Relaxed structures from a DFT study of F at the Σ5 (210)[001] symmetric tilt grain boundary in fcc Cu

They can include metastable forms and reference structures, such as a clean host or a free molecule. Learned potentials proposed many of the starting structures, and made any amorphous part.

A periodic cell (Cu180F), relaxed in r2SCAN with the first 30 atoms held:
181
Lattice="10.727 0 0 3.5757 7.9954 0 0 0 24.6857" pbc="T T T"
Cu 2.682 3.903 0
Cu 6.257 3.903 0
Cu 9.833 3.903 0
Cu 4.47 7.901 0
Cu 8.045 7.901 0
Cu 11.621 7.901 0
Cu 4.47 2.358 1.133
Cu 8.045 2.358 1.133
Cu 11.621 2.358 1.133
Cu 6.257 6.355 1.133
Cu 9.833 6.355 1.133
Cu 13.409 6.355 1.133
Cu 2.682 0.771 1.672
Cu 6.257 0.771 1.672
Cu 9.833 0.771 1.672
Cu 4.47 4.769 1.672
Cu 8.045 4.769 1.672
Cu 11.621 4.769 1.672
Cu 2.682 0.771 23.013
Cu 6.257 0.771 23.013
Cu 9.833 0.771 23.013
Cu 4.47 4.769 23.013
Cu 8.045 4.769 23.013
Cu 11.621 4.769 23.013
Cu 4.47 2.358 23.553
Cu 8.045 2.358 23.553
Cu 11.621 2.358 23.553
Cu 6.257 6.355 23.553
Cu 9.833 6.355 23.553
Cu 13.409 6.355 23.553
Cu 2.681 3.203 2.554
Cu 6.257 3.204 2.554
Cu 9.833 3.202 2.554
Cu 4.47 7.199 2.557
Cu 8.045 7.2 2.556
Cu 11.621 7.201 2.555
Cu 0.894 1.561 3.394
Cu 4.469 1.563 3.394
Cu 8.045 1.562 3.396
Cu 2.679 5.558 3.396
Cu 6.257 5.561 3.397
Cu 9.834 5.559 3.397
Cu 4.467 3.979 4.144
Cu 8.045 3.977 4.143
Cu 11.62 3.974 4.147
Cu 6.257 7.973 4.144
Cu 9.832 7.975 4.145
Cu 13.407 7.974 4.144
Cu 2.681 2.378 4.952
Cu 6.257 2.38 4.95
Cu 9.833 2.376 4.951
Cu 4.465 6.375 4.956
Cu 8.049 6.374 4.955
Cu 11.619 6.373 4.953
Cu 0.892 0.771 5.762
Cu 4.47 0.771 5.76
Cu 8.044 0.768 5.762
Cu 2.676 4.767 5.769
Cu 6.256 4.771 5.763
Cu 9.835 4.762 5.768
Cu 4.468 3.175 6.536
Cu 8.047 3.168 6.536
Cu 11.619 3.164 6.545
Cu 6.26 7.165 6.534
Cu 9.837 7.162 6.54
Cu 13.4 7.165 6.54
Cu 2.686 1.565 7.346
Cu 6.256 1.565 7.337
Cu 9.825 1.562 7.348
Cu 4.46 5.567 7.354
Cu 8.054 5.552 7.35
Cu 11.614 5.555 7.354
Cu 6.258 3.969 8.146
Cu 4.464 7.968 8.136
Cu 8.053 7.951 8.141
Cu 9.829 3.943 8.175
Cu 2.678 3.965 8.163
Cu 11.615 7.96 8.16
Cu 4.475 2.379 8.902
Cu 8.026 2.383 8.908
Cu 11.619 2.365 8.913
Cu 6.285 6.366 8.902
Cu 9.832 6.363 8.922
Cu 13.384 6.388 8.931
Cu 2.725 0.745 9.744
Cu 6.235 0.733 9.722
Cu 4.466 4.761 9.743
Cu 9.808 0.782 9.765
Cu 8.059 4.725 9.771
Cu 11.591 4.707 9.752
Cu 4.532 7.209 10.465
Cu 2.733 3.138 10.607
Cu 6.21 3.225 10.593
Cu 8.061 7.154 10.64
Cu 11.61 7.203 10.642
Cu 9.808 3.133 10.708
Cu 0.962 1.618 11.189
Cu 4.514 1.569 11.201
Cu 7.899 1.649 11.189
Cu 2.601 5.447 11.165
Cu 6.264 5.598 11.198
Cu 9.853 5.567 11.207
Cu 2.762 0.061 12.342
Cu 9.706 0.639 12.343
Cu 4.5 3.941 12.342
Cu 11.619 3.976 12.344
Cu 7.999 4.066 12.342
F 3.637 6.856 12.341
Cu 9.829 7.985 12.342
Cu 0.961 1.62 13.496
Cu 4.511 1.57 13.484
Cu 7.899 1.65 13.497
Cu 2.601 5.447 13.523
Cu 6.262 5.601 13.485
Cu 9.853 5.57 13.478
Cu 9.807 3.135 13.976
Cu 8.061 7.155 14.043
Cu 11.609 7.205 14.043
Cu 2.732 3.14 14.077
Cu 6.209 3.226 14.09
Cu 4.529 7.212 14.218
Cu 2.722 0.746 14.94
Cu 9.808 0.784 14.92
Cu 8.058 4.727 14.912
Cu 11.59 4.709 14.934
Cu 4.466 4.763 14.944
Cu 6.234 0.735 14.962
Cu 4.474 2.381 15.782
Cu 8.024 2.386 15.777
Cu 11.619 2.368 15.772
Cu 6.283 6.37 15.781
Cu 9.829 6.366 15.763
Cu 13.383 6.391 15.755
Cu 9.827 3.946 16.51
Cu 2.677 3.966 16.521
Cu 6.257 3.971 16.538
Cu 4.464 7.969 16.549
Cu 8.051 7.952 16.542
Cu 11.614 7.962 16.524
Cu 2.686 1.567 17.339
Cu 6.255 1.567 17.348
Cu 9.824 1.564 17.337
Cu 4.461 5.569 17.333
Cu 8.052 5.554 17.334
Cu 11.613 5.558 17.331
Cu 4.467 3.177 18.149
Cu 11.619 3.167 18.141
Cu 9.836 7.165 18.145
Cu 13.4 7.167 18.146
Cu 8.046 3.171 18.151
Cu 6.259 7.167 18.151
Cu 0.892 0.771 18.922
Cu 4.469 0.772 18.925
Cu 8.043 0.769 18.923
Cu 2.676 4.768 18.915
Cu 6.257 4.77 18.922
Cu 9.834 4.763 18.917
Cu 2.681 2.378 19.733
Cu 6.257 2.381 19.735
Cu 9.833 2.377 19.734
Cu 4.466 6.376 19.73
Cu 8.048 6.374 19.73
Cu 11.619 6.373 19.731
Cu 4.468 3.979 20.541
Cu 8.046 3.978 20.543
Cu 11.619 3.975 20.538
Cu 6.257 7.975 20.542
Cu 9.833 7.975 20.541
Cu 13.408 7.974 20.541
Cu 0.894 1.56 21.291
Cu 4.469 1.562 21.291
Cu 8.046 1.562 21.29
Cu 2.68 5.559 21.289
Cu 6.257 5.56 21.289
Cu 9.834 5.558 21.289
Cu 2.681 3.203 22.131
Cu 6.257 3.204 22.131
Cu 9.834 3.203 22.132
Cu 4.469 7.2 22.13
Cu 8.045 7.2 22.129
Cu 11.621 7.2 22.13

A periodic cell (Cu179F), relaxed in r2SCAN with the first 30 atoms held:
180
Lattice="10.727 0 0 3.5757 7.9954 0 0 0 24.6857" pbc="T T T"
Cu 2.682 3.903 0
Cu 6.257 3.903 0
Cu 9.833 3.903 0
Cu 4.47 7.901 0
Cu 8.045 7.901 0
Cu 11.621 7.901 0
Cu 4.47 2.358 1.133
Cu 8.045 2.358 1.133
Cu 11.621 2.358 1.133
Cu 6.257 6.355 1.133
Cu 9.833 6.355 1.133
Cu 13.409 6.355 1.133
Cu 2.682 0.771 1.672
Cu 6.257 0.771 1.672
Cu 9.833 0.771 1.672
Cu 4.47 4.769 1.672
Cu 8.045 4.769 1.672
Cu 11.621 4.769 1.672
Cu 2.682 0.771 23.013
Cu 6.257 0.771 23.013
Cu 9.833 0.771 23.013
Cu 4.47 4.769 23.013
Cu 8.045 4.769 23.013
Cu 11.621 4.769 23.013
Cu 4.47 2.358 23.553
Cu 8.045 2.358 23.553
Cu 11.621 2.358 23.553
Cu 6.257 6.355 23.553
Cu 9.833 6.355 23.553
Cu 13.409 6.355 23.553
Cu 2.679 3.185 2.563
Cu 6.255 3.187 2.56
Cu 9.833 3.187 2.567
Cu 4.468 7.185 2.558
Cu 8.044 7.184 2.56
Cu 11.62 7.187 2.559
Cu 0.89 1.535 3.4
Cu 4.464 1.536 3.398
Cu 8.047 1.539 3.4
Cu 2.677 5.534 3.398
Cu 6.256 5.533 3.398
Cu 9.833 5.536 3.403
Cu 4.459 3.941 4.152
Cu 8.045 3.942 4.155
Cu 11.62 3.943 4.151
Cu 6.247 7.937 4.15
Cu 9.83 7.938 4.151
Cu 13.409 7.942 4.15
Cu 2.673 2.328 4.97
Cu 6.252 2.336 4.955
Cu 9.837 2.328 4.974
Cu 4.461 6.33 4.957
Cu 8.042 6.329 4.967
Cu 11.622 6.333 4.964
Cu 0.89 0.717 5.793
Cu 4.459 0.711 5.76
Cu 8.036 0.71 5.766
Cu 2.672 4.714 5.781
Cu 6.247 4.715 5.769
Cu 9.839 4.707 5.771
Cu 4.456 3.1 6.548
Cu 8.036 3.096 6.548
Cu 11.625 3.092 6.563
Cu 6.248 7.111 6.55
Cu 9.836 7.094 6.556
Cu 13.408 7.112 6.556
Cu 6.232 1.488 7.335
Cu 2.662 1.495 7.387
Cu 9.814 1.472 7.364
Cu 4.468 5.504 7.35
Cu 8.042 5.479 7.36
Cu 11.62 5.473 7.368
Cu 9.787 3.886 8.128
Cu 8.054 7.857 8.141
Cu 2.699 3.868 8.171
Cu 6.237 3.884 8.158
Cu 4.463 7.918 8.206
Cu 11.6 7.869 8.174
Cu 4.46 2.298 8.932
Cu 7.977 2.278 8.91
Cu 6.259 6.294 8.91
Cu 13.401 6.287 8.913
Cu 9.831 6.241 8.956
F 10.89 2.727 9.476
Cu 2.787 0.606 9.744
Cu 6.214 0.612 9.71
Cu 4.47 4.674 9.747
Cu 9.737 0.574 9.801
Cu 7.997 4.613 9.76
Cu 11.717 4.636 9.784
Cu 4.484 7.124 10.62
Cu 6.222 3.109 10.675
Cu 8.13 6.995 10.74
Cu 2.825 3.114 10.796
Cu 11.518 6.984 10.757
Cu 0.998 1.519 10.996
Cu 7.909 1.414 11.146
Cu 4.516 1.441 11.194
Cu 9.824 5.221 11.163
Cu 6.226 5.546 11.189
Cu 2.73 5.557 11.2
Cu 9.788 2.752 11.732
Cu 2.668 0.086 12.303
Cu 9.853 0.117 12.298
Cu 6.231 0.075 12.39
Cu 4.514 4.114 12.389
Cu 7.911 4.167 12.397
Cu 11.736 4.177 12.401
Cu 0.896 1.754 13.321
Cu 4.466 1.715 13.449
Cu 8.068 1.754 13.414
Cu 9.841 5.731 13.405
Cu 2.726 5.741 13.465
Cu 6.226 5.732 13.465
Cu 2.704 3.304 14.04
Cu 4.472 7.331 14.031
Cu 8.025 7.294 14.013
Cu 11.645 7.309 13.994
Cu 6.245 3.295 14.069
Cu 9.85 3.346 14.089
Cu 2.663 0.87 14.866
Cu 6.275 0.86 14.876
Cu 9.852 0.876 14.868
Cu 4.473 4.864 14.926
Cu 8.04 4.878 14.902
Cu 11.641 4.888 14.903
Cu 4.469 2.479 15.741
Cu 8.051 2.488 15.729
Cu 11.633 2.484 15.695
Cu 6.253 6.494 15.748
Cu 9.839 6.487 15.709
Cu 13.417 6.501 15.744
Cu 0.897 0.073 16.496
Cu 4.472 0.064 16.48
Cu 8.054 0.068 16.479
Cu 2.682 4.065 16.501
Cu 6.262 4.064 16.51
Cu 9.842 4.068 16.502
Cu 2.682 1.651 17.296
Cu 6.263 1.651 17.295
Cu 9.841 1.657 17.292
Cu 4.47 5.657 17.318
Cu 8.053 5.656 17.306
Cu 11.624 5.659 17.307
Cu 4.471 3.247 18.121
Cu 8.051 3.247 18.119
Cu 11.625 3.245 18.109
Cu 6.263 7.249 18.123
Cu 9.838 7.247 18.108
Cu 13.41 7.25 18.125
Cu 0.896 0.836 18.896
Cu 4.474 0.836 18.89
Cu 8.049 0.837 18.89
Cu 2.681 4.835 18.901
Cu 6.263 4.836 18.901
Cu 9.839 4.834 18.898
Cu 2.683 2.429 19.71
Cu 6.261 2.43 19.708
Cu 9.837 2.43 19.708
Cu 4.472 6.431 19.719
Cu 8.051 6.431 19.712
Cu 11.622 6.43 19.715
Cu 2.686 0.022 20.527
Cu 6.261 0.021 20.521
Cu 9.834 0.021 20.527
Cu 4.471 4.019 20.526
Cu 8.049 4.018 20.525
Cu 11.623 4.016 20.523
Cu 0.895 1.591 21.278
Cu 4.473 1.592 21.276
Cu 8.047 1.592 21.276
Cu 2.683 5.59 21.28
Cu 6.261 5.589 21.28
Cu 9.835 5.589 21.279
Cu 2.683 3.219 22.123
Cu 6.259 3.219 22.121
Cu 9.835 3.219 22.122
Cu 4.471 7.218 22.125
Cu 8.047 7.218 22.123
Cu 11.621 7.218 22.125

A slab (Cu180F), relaxed in r2SCAN with the first 30 atoms held:
181
Lattice="10.727 0 0 3.5757 7.9954 0 0 0 36.25" pbc="T T F"
Cu 2.678 0.809 16.051
Cu 6.254 0.809 16.051
Cu 9.829 0.809 16.051
Cu 4.466 4.806 16.051
Cu 8.042 4.806 16.051
Cu 11.617 4.806 16.051
Cu 4.466 2.399 16.594
Cu 8.042 2.399 16.594
Cu 11.617 2.399 16.594
Cu 6.254 6.396 16.594
Cu 9.829 6.396 16.594
Cu 13.405 6.396 16.594
Cu 2.678 3.949 17.728
Cu 6.254 3.949 17.728
Cu 9.829 3.949 17.728
Cu 4.466 7.947 17.728
Cu 8.042 7.947 17.728
Cu 11.617 7.947 17.728
Cu 4.466 2.401 18.861
Cu 8.042 2.401 18.861
Cu 11.617 2.401 18.861
Cu 6.254 6.399 18.861
Cu 9.829 6.399 18.861
Cu 13.405 6.399 18.861
Cu 2.678 0.811 19.405
Cu 6.254 0.811 19.405
Cu 9.829 0.811 19.405
Cu 4.466 4.809 19.405
Cu 8.042 4.809 19.405
Cu 11.617 4.809 19.405
Cu 0.888 1.607 6.489
Cu 4.463 1.606 6.489
Cu 8.039 1.607 6.489
Cu 2.676 5.604 6.489
Cu 6.252 5.604 6.489
Cu 9.827 5.604 6.489
Cu 2.675 3.188 7.163
Cu 6.252 3.188 7.162
Cu 9.827 3.188 7.162
Cu 4.464 7.186 7.163
Cu 8.039 7.186 7.162
Cu 11.615 7.186 7.162
Cu 2.675 0.773 7.911
Cu 6.251 0.773 7.911
Cu 9.827 0.773 7.911
Cu 4.464 4.771 7.911
Cu 8.039 4.771 7.911
Cu 11.615 4.771 7.911
Cu 4.464 2.408 8.766
Cu 8.039 2.408 8.766
Cu 11.615 2.408 8.766
Cu 6.252 6.406 8.766
Cu 9.827 6.406 8.766
Cu 13.403 6.406 8.766
Cu 0.888 0.005 9.559
Cu 4.464 0.005 9.559
Cu 8.04 0.005 9.559
Cu 2.676 4.002 9.559
Cu 6.252 4.002 9.559
Cu 9.828 4.002 9.559
Cu 2.677 1.595 10.35
Cu 9.829 1.595 10.349
Cu 4.465 5.593 10.35
Cu 8.041 5.593 10.35
Cu 11.616 5.593 10.35
Cu 6.253 1.595 10.35
Cu 4.465 3.195 11.157
Cu 8.041 3.196 11.157
Cu 11.617 3.196 11.156
Cu 6.253 7.194 11.157
Cu 9.829 7.193 11.157
Cu 13.405 7.194 11.157
Cu 0.89 0.803 11.952
Cu 4.465 0.802 11.952
Cu 8.041 0.802 11.952
Cu 2.677 4.8 11.952
Cu 6.253 4.8 11.951
Cu 9.829 4.8 11.951
Cu 2.677 2.41 12.756
Cu 6.253 2.41 12.756
Cu 9.829 2.409 12.756
Cu 4.465 6.407 12.756
Cu 8.041 6.407 12.756
Cu 11.617 6.407 12.756
Cu 2.677 0.012 13.564
Cu 6.253 0.012 13.564
Cu 9.829 0.011 13.564
Cu 4.465 4.009 13.564
Cu 8.041 4.01 13.563
Cu 11.616 4.009 13.563
Cu 0.889 1.597 14.327
Cu 4.465 1.597 14.327
Cu 8.041 1.597 14.327
Cu 2.678 5.595 14.327
Cu 6.253 5.595 14.326
Cu 9.829 5.595 14.326
Cu 2.678 3.238 15.162
Cu 6.254 3.238 15.162
Cu 9.83 3.238 15.161
Cu 4.466 7.236 15.162
Cu 8.042 7.236 15.162
Cu 11.617 7.236 15.162
Cu 2.678 3.24 20.297
Cu 6.253 3.24 20.297
Cu 9.829 3.24 20.294
Cu 4.466 7.239 20.293
Cu 8.041 7.239 20.294
Cu 11.616 7.238 20.294
Cu 0.889 1.602 21.131
Cu 4.465 1.603 21.134
Cu 8.04 1.602 21.134
Cu 2.676 5.599 21.131
Cu 6.253 5.6 21.132
Cu 9.828 5.6 21.132
Cu 2.677 0.02 21.886
Cu 6.251 0.019 21.886
Cu 9.825 0.018 21.885
Cu 4.464 4.017 21.89
Cu 8.04 4.016 21.886
Cu 11.614 4.014 21.89
Cu 2.675 2.417 22.706
Cu 6.251 2.417 22.707
Cu 9.826 2.417 22.706
Cu 4.463 6.417 22.7
Cu 8.04 6.417 22.701
Cu 11.613 6.415 22.702
Cu 0.885 0.813 23.501
Cu 4.465 0.812 23.511
Cu 8.037 0.81 23.51
Cu 2.672 4.81 23.506
Cu 6.254 4.81 23.508
Cu 9.825 4.81 23.506
Cu 4.464 3.211 24.295
Cu 8.038 3.209 24.294
Cu 11.612 3.207 24.301
Cu 6.253 7.212 24.288
Cu 9.826 7.209 24.295
Cu 13.398 7.21 24.289
Cu 2.674 1.608 25.11
Cu 6.252 1.604 25.113
Cu 9.822 1.607 25.112
Cu 4.463 5.607 25.098
Cu 8.045 5.61 25.104
Cu 11.604 5.61 25.104
Cu 0.885 0.015 25.883
Cu 4.461 0.005 25.911
Cu 8.037 0.005 25.916
Cu 2.67 4.004 25.895
Cu 6.254 3.998 25.904
Cu 9.822 4.008 25.898
Cu 4.46 2.408 26.695
Cu 8.04 2.415 26.702
Cu 11.606 2.416 26.713
Cu 6.26 6.414 26.679
Cu 9.82 6.432 26.719
Cu 13.391 6.415 26.68
Cu 2.66 0.815 27.513
Cu 6.25 0.813 27.501
Cu 9.831 0.814 27.519
Cu 4.468 4.797 27.472
Cu 8.033 4.823 27.486
Cu 11.605 4.836 27.479
Cu 4.465 7.17 28.238
Cu 2.67 3.205 28.328
Cu 9.819 3.217 28.337
Cu 6.251 3.161 28.354
Cu 7.984 7.2 28.392
Cu 11.654 7.193 28.405
Cu 4.429 1.592 29.091
Cu 8.065 1.596 29.098
Cu 0.882 1.69 29.089
Cu 2.708 5.603 29.059
Cu 6.231 5.586 29.065
Cu 9.802 5.632 29.086
Cu 6.242 0.043 29.773
Cu 4.461 4.003 29.762
Cu 8.03 4.026 29.765
Cu 11.614 4.109 29.761
Cu 6.18 7.986 29.845
Cu 13.468 7.988 29.847
F 0.886 0.484 30.863

A slab (Cu179F), relaxed in r2SCAN with the first 30 atoms held:
180
Lattice="10.727 0 0 3.5757 7.9954 0 0 0 36.25" pbc="T T F"
Cu 2.678 0.809 16.051
Cu 6.254 0.809 16.051
Cu 9.829 0.809 16.051
Cu 4.466 4.806 16.051
Cu 8.042 4.806 16.051
Cu 11.617 4.806 16.051
Cu 4.466 2.399 16.594
Cu 8.042 2.399 16.594
Cu 11.617 2.399 16.594
Cu 6.254 6.396 16.594
Cu 9.829 6.396 16.594
Cu 13.405 6.396 16.594
Cu 2.678 3.949 17.728
Cu 6.254 3.949 17.728
Cu 9.829 3.949 17.728
Cu 4.466 7.947 17.728
Cu 8.042 7.947 17.728
Cu 11.617 7.947 17.728
Cu 4.466 2.401 18.861
Cu 8.042 2.401 18.861
Cu 11.617 2.401 18.861
Cu 6.254 6.399 18.861
Cu 9.829 6.399 18.861
Cu 13.405 6.399 18.861
Cu 2.678 0.811 19.405
Cu 6.254 0.811 19.405
Cu 9.829 0.811 19.405
Cu 4.466 4.809 19.405
Cu 8.042 4.809 19.405
Cu 11.617 4.809 19.405
F 10.409 2.542 5.366
Cu 0.94 1.565 6.425
Cu 4.446 1.614 6.515
Cu 2.679 5.609 6.513
Cu 6.257 5.623 6.505
Cu 9.825 5.674 6.501
Cu 9.773 3.22 7.095
Cu 2.69 3.203 7.2
Cu 6.245 3.205 7.201
Cu 4.463 7.193 7.194
Cu 8.037 7.215 7.187
Cu 11.629 7.179 7.23
Cu 2.649 0.784 7.919
Cu 6.282 0.798 7.912
Cu 4.471 4.785 7.93
Cu 8.039 4.789 7.925
Cu 11.608 4.781 7.934
Cu 9.819 0.785 7.961
Cu 8.047 2.39 8.702
Cu 11.599 2.406 8.739
Cu 4.476 2.41 8.778
Cu 6.261 6.412 8.787
Cu 9.821 6.425 8.78
Cu 13.408 6.41 8.784
Cu 9.814 3.989 9.504
Cu 0.89 0.014 9.573
Cu 4.459 0.02 9.57
Cu 8.039 0.028 9.558
Cu 2.67 4.007 9.568
Cu 6.268 4.007 9.567
Cu 2.674 1.608 10.354
Cu 6.266 1.606 10.352
Cu 9.823 1.609 10.355
Cu 4.466 5.6 10.359
Cu 8.048 5.606 10.364
Cu 11.608 5.6 10.361
Cu 11.607 3.2 11.147
Cu 4.469 3.203 11.156
Cu 8.046 3.202 11.154
Cu 6.253 7.207 11.165
Cu 9.831 7.206 11.162
Cu 13.399 7.199 11.165
Cu 9.828 4.799 11.935
Cu 0.885 0.81 11.954
Cu 4.47 0.813 11.956
Cu 8.043 0.809 11.955
Cu 2.675 4.804 11.954
Cu 6.258 4.808 11.952
Cu 2.675 2.416 12.756
Cu 6.257 2.417 12.758
Cu 9.827 2.415 12.76
Cu 4.464 6.412 12.762
Cu 8.043 6.419 12.76
Cu 11.613 6.412 12.765
Cu 2.678 0.018 13.567
Cu 6.255 0.018 13.568
Cu 9.828 0.014 13.571
Cu 4.466 4.012 13.563
Cu 8.043 4.015 13.565
Cu 11.614 4.012 13.561
Cu 0.888 1.601 14.326
Cu 4.465 1.601 14.328
Cu 8.041 1.602 14.327
Cu 2.676 5.597 14.327
Cu 6.255 5.598 14.327
Cu 9.827 5.597 14.32
Cu 2.678 3.241 15.163
Cu 6.254 3.241 15.164
Cu 9.83 3.241 15.164
Cu 4.467 7.238 15.164
Cu 8.042 7.239 15.165
Cu 11.616 7.239 15.168
Cu 2.678 3.241 20.294
Cu 6.254 3.24 20.294
Cu 9.83 3.241 20.294
Cu 4.466 7.238 20.294
Cu 8.041 7.239 20.294
Cu 11.617 7.238 20.295
Cu 0.889 1.602 21.134
Cu 4.465 1.602 21.133
Cu 8.041 1.602 21.133
Cu 2.677 5.6 21.133
Cu 6.254 5.599 21.133
Cu 9.829 5.6 21.133
Cu 2.676 0.018 21.887
Cu 6.252 0.018 21.886
Cu 9.828 0.018 21.886
Cu 4.465 4.016 21.886
Cu 8.04 4.016 21.885
Cu 11.615 4.016 21.886
Cu 2.676 2.418 22.704
Cu 6.252 2.418 22.703
Cu 9.827 2.418 22.704
Cu 4.464 6.415 22.703
Cu 8.039 6.416 22.704
Cu 11.615 6.416 22.704
Cu 0.887 0.811 23.508
Cu 4.463 0.811 23.507
Cu 8.039 0.811 23.508
Cu 2.676 4.809 23.507
Cu 6.251 4.809 23.508
Cu 9.826 4.809 23.508
Cu 4.464 3.212 24.293
Cu 8.039 3.212 24.292
Cu 11.614 3.212 24.292
Cu 6.251 7.209 24.294
Cu 9.827 7.209 24.293
Cu 13.403 7.209 24.293
Cu 2.675 1.608 25.104
Cu 6.251 1.608 25.104
Cu 9.826 1.609 25.104
Cu 4.463 5.606 25.104
Cu 8.038 5.606 25.105
Cu 11.614 5.606 25.104
Cu 0.886 0.006 25.906
Cu 4.462 0.006 25.905
Cu 8.038 0.006 25.906
Cu 2.674 4.003 25.905
Cu 6.25 4.003 25.906
Cu 9.825 4.003 25.906
Cu 4.461 2.419 26.695
Cu 8.037 2.419 26.695
Cu 11.612 2.418 26.695
Cu 6.249 6.416 26.696
Cu 9.824 6.416 26.696
Cu 13.4 6.416 26.695
Cu 2.673 0.823 27.491
Cu 6.248 0.823 27.491
Cu 9.824 0.823 27.491
Cu 4.46 4.821 27.491
Cu 8.036 4.821 27.491
Cu 11.612 4.82 27.491
Cu 2.672 3.188 28.345
Cu 6.248 3.188 28.346
Cu 9.823 3.188 28.345
Cu 4.46 7.185 28.346
Cu 8.035 7.186 28.345
Cu 11.612 7.186 28.345
Cu 0.884 1.607 29.09
Cu 4.46 1.607 29.091
Cu 8.036 1.607 29.09
Cu 2.672 5.604 29.091
Cu 6.248 5.604 29.092
Cu 9.824 5.604 29.091
Cu 2.671 0.026 29.769
Cu 6.248 0.025 29.768
Cu 9.823 0.025 29.769
Cu 4.46 4.023 29.769
Cu 8.036 4.024 29.77
Cu 11.611 4.023 29.769
